Relaxed structures from a DFT study of these cases:
- S in place of one Co atom in the top plane of the ferromagnetic Co(0001) surface
- S in place of one Co atom 1.9 Å below the ferromagnetic Co(0001) surface
- S in place of one Co atom 4.0 Å below the ferromagnetic Co(0001) surface

They can include metastable forms, forms that only their symmetry keeps from distorting, and reference structures, such as a clean host or a free molecule. Many lattices were held, and may come from another functional. Learned potentials proposed many of the starting structures, and made any amorphous part.

A slab (53 Co and 1 S atoms, net moment 84.8 μB), relaxed in rev-vdW-DF2 with the first 18 atoms held:
54
Lattice="7.4199 0 0 -3.7099 6.4258 0 0 0 23.5" pbc="T T F"
Co 0 1.428 5.5
Co 2.473 1.428 5.5
Co 4.947 1.428 5.5
Co -1.237 3.57 5.5
Co 1.237 3.57 5.5
Co 3.71 3.57 5.5
Co -2.473 5.712 5.5
Co 0 5.712 5.5
Co 2.473 5.712 5.5
Co 1.237 0.714 7.497
Co 3.71 0.714 7.497
Co 6.183 0.714 7.497
Co 0 2.856 7.497
Co 2.473 2.856 7.497
Co 4.947 2.856 7.497
Co -1.237 4.998 7.497
Co 1.237 4.998 7.497
Co 3.71 4.998 7.497
Co -0.001 1.427 9.518
Co 2.473 1.425 9.515
Co 4.947 1.428 9.518
Co -1.237 3.569 9.516
Co 1.234 3.572 9.515
Co 3.713 3.572 9.515
Co -2.474 5.713 9.516
Co 0.001 5.712 9.516
Co 2.473 5.713 9.518
Co 1.232 0.712 11.504
Co 3.714 0.713 11.503
Co 6.183 0.714 11.504
Co -0.004 2.853 11.504
Co 2.473 2.856 11.48
Co 4.95 2.853 11.503
Co -1.238 4.998 11.482
Co 1.238 5.002 11.504
Co 3.709 5.003 11.504
Co -0.001 1.428 13.531
Co 2.472 1.437 13.505
Co 4.946 1.429 13.531
Co -1.235 3.57 13.497
Co 1.243 3.566 13.506
Co 3.702 3.567 13.505
Co -2.468 5.709 13.502
Co 0.001 5.712 13.496
Co 2.473 5.713 13.531
Co 2.472 2.857 15.446
Co 1.216 0.748 15.474
Co 3.724 0.742 15.471
Co 6.181 0.716 15.476
Co 0.014 2.83 15.471
Co 4.93 2.83 15.471
Co 1.267 4.998 15.472
Co 3.67 4.998 15.474
S -1.263 5.016 15.592

A slab (53 Co and 1 S atoms, net moment 85.2 μB), relaxed in rev-vdW-DF2 with the first 18 atoms held:
54
Lattice="7.4199 0 0 -3.7099 6.4258 0 0 0 23.5" pbc="T T F"
Co 0 1.428 5.5
Co 2.473 1.428 5.5
Co 4.947 1.428 5.5
Co -1.237 3.57 5.5
Co 1.237 3.57 5.5
Co 3.71 3.57 5.5
Co -2.473 5.712 5.5
Co 0 5.712 5.5
Co 2.473 5.712 5.5
Co 1.237 0.714 7.497
Co 3.71 0.714 7.497
Co 6.183 0.714 7.497
Co 0 2.856 7.497
Co 2.473 2.856 7.497
Co 4.947 2.856 7.497
Co -1.237 4.998 7.497
Co 1.237 4.998 7.497
Co 3.71 4.998 7.497
Co 0 1.428 9.515
Co 2.475 1.427 9.515
Co 4.945 1.427 9.515
Co -1.237 3.573 9.515
Co 1.237 3.572 9.515
Co 3.71 3.57 9.514
Co -2.471 5.711 9.515
Co 0 5.712 9.515
Co 2.472 5.711 9.515
Co 1.25 0.707 11.48
Co 3.71 0.711 11.495
Co 6.169 0.706 11.477
Co 0 2.872 11.479
Co 2.48 2.86 11.499
Co 4.94 2.86 11.499
Co -1.234 5 11.495
Co 1.234 4.999 11.496
Co 3.71 4.99 11.498
S -0.004 1.424 13.331
Co 2.509 1.432 13.534
Co 4.916 1.432 13.536
Co -1.256 3.597 13.534
Co 1.257 3.597 13.534
Co 3.711 3.57 13.544
Co -2.46 5.682 13.534
Co 0.001 5.712 13.541
Co 2.461 5.682 13.536
Co 1.247 0.706 15.487
Co 3.708 0.709 15.509
Co 6.165 0.703 15.496
Co -0.002 2.867 15.487
Co 2.476 2.857 15.486
Co 4.941 2.857 15.487
Co -1.234 4.998 15.508
Co 1.232 4.997 15.509
Co 3.71 4.991 15.487

A slab (53 Co and 1 S atoms, net moment 84.8 μB), relaxed in rev-vdW-DF2 with the first 18 atoms held:
54
Lattice="7.4199 0 0 -3.7099 6.4258 0 0 0 23.5" pbc="T T F"
Co 0 1.428 5.5
Co 2.473 1.428 5.5
Co 4.947 1.428 5.5
Co -1.237 3.57 5.5
Co 1.237 3.57 5.5
Co 3.71 3.57 5.5
Co -2.473 5.712 5.5
Co 0 5.712 5.5
Co 2.473 5.712 5.5
Co 1.237 0.714 7.497
Co 3.71 0.714 7.497
Co 6.183 0.714 7.497
Co 0 2.856 7.497
Co 2.473 2.856 7.497
Co 4.947 2.856 7.497
Co -1.237 4.998 7.497
Co 1.237 4.998 7.497
Co 3.71 4.998 7.497
Co 0 1.428 9.517
Co 2.475 1.435 9.514
Co 4.948 1.427 9.518
Co -1.235 3.556 9.486
Co 1.243 3.568 9.514
Co 3.705 3.567 9.514
Co -2.485 5.72 9.487
Co 0.01 5.718 9.493
Co 2.473 5.714 9.518
S -1.245 4.993 11.409
Co 1.228 0.744 11.507
Co 3.724 0.745 11.508
Co 6.186 0.715 11.498
Co 0.021 2.834 11.507
Co 4.932 2.836 11.507
Co 2.477 2.859 11.499
Co 1.27 4.995 11.508
Co 3.686 4.995 11.507
Co -0.002 1.427 13.535
Co 2.476 1.434 13.539
Co 4.953 1.427 13.535
Co 1.243 3.569 13.539
Co 3.708 3.569 13.54
Co 2.475 5.718 13.535
Co -1.234 3.564 13.559
Co -2.477 5.717 13.558
Co 0.007 5.716 13.555
Co 1.236 0.716 15.479
Co 3.715 0.715 15.478
Co 6.185 0.715 15.486
Co 0.001 2.854 15.479
Co 2.476 2.858 15.487
Co 4.95 2.854 15.479
Co -1.235 4.999 15.496
Co 1.24 5.002 15.478
Co 3.711 5.002 15.479
